Relaxed structures: SrPbH6

In SrPbH6, a fraction x of the Pb atoms was replaced by Sn. Every composition used one cell of 16 atoms with 2 of these sites, and the atoms and the lattice relaxed.

SrPbH6 (R-3), relaxed in r2SCAN-L (VASP):
{"group": "R-3", "cell": {"a": 6.941, "c": 6.744}, "sites": [["H", "18f", 0.0691, 0.2452, 0.6802], ["Pb", "3b", 0, 0, 0.5], ["Sr", "3a", 0, 0, 0]]}

SrPbH6 (R-3), relaxed in MS2 (VASP):
{"group": "R-3", "cell": {"a": 6.942, "c": 6.745}, "sites": [["H", "18f", 0.062, 0.2445, 0.6809], ["Pb", "3b", 0, 0, 0.5], ["Sr", "3a", 0, 0, 0]]}

Sr2SnPbH12 (R-3), relaxed in PBEsol (VASP) (doubtful: two programs disagree under PBEsol):
{"group": "R-3", "cell": {"a": 6.819, "c": 13.194}, "sites": [["H", "18f", 0.0607, 0.2395, 0.9121], ["H", "18f", 0.0677, 0.249, 0.4069], ["Pb", "3b", 0, 0, 0.5], ["Sn", "3a", 0, 0, 0], ["Sr", "6c", 0, 0, 0.249]]}

Sr2SnPbH12 (R-3), relaxed in r2SCAN-L (VASP):
{"group": "R-3", "cell": {"a": 6.902, "c": 13.39}, "sites": [["H", "18f", 0.0678, 0.2374, 0.9144], ["H", "18f", 0.0745, 0.2473, 0.4097], ["Pb", "3b", 0, 0, 0.5], ["Sn", "3a", 0, 0, 0], ["Sr", "6c", 0, 0, 0.2492]]}

Sr2SnPbH12 (R-3), relaxed in MS2 (VASP):
{"group": "R-3", "cell": {"a": 6.908, "c": 13.393}, "sites": [["H", "18f", 0.0617, 0.2362, 0.9142], ["H", "18f", 0.0684, 0.2468, 0.4093], ["Pb", "3b", 0, 0, 0.5], ["Sn", "3a", 0, 0, 0], ["Sr", "6c", 0, 0, 0.2492]]}

Sr2SnPbH12 (R-3), relaxed in LDA (SIESTA):
{"group": "R-3", "cell": {"a": 6.781, "c": 13.051}, "sites": [["H", "18f", 0.0675, 0.2429, 0.9109], ["H", "18f", 0.075, 0.2525, 0.405], ["Pb", "3b", 0, 0, 0.5], ["Sn", "3a", 0, 0, 0], ["Sr", "6c", 0, 0, 0.2488]]}

SrSnH6 (R-3), relaxed in r2SCAN (VASP):
{"group": "R-3", "cell": {"a": 6.89, "c": 6.664}, "sites": [["H", "18f", 0.0722, 0.239, 0.6711], ["Sn", "3b", 0, 0, 0.5], ["Sr", "3a", 0, 0, 0]]}

SrSnH6 (R-3), relaxed in PBEsol (VASP):
{"group": "R-3", "cell": {"a": 6.763, "c": 6.561}, "sites": [["H", "18f", 0.0612, 0.2411, 0.676], ["Sn", "3b", 0, 0, 0.5], ["Sr", "3a", 0, 0, 0]]}

SrSnH6 (R-3), relaxed in r2SCAN-L (VASP):
{"group": "R-3", "cell": {"a": 6.852, "c": 6.648}, "sites": [["H", "18f", 0.0716, 0.2396, 0.6716], ["Sn", "3b", 0, 0, 0.5], ["Sr", "3a", 0, 0, 0]]}
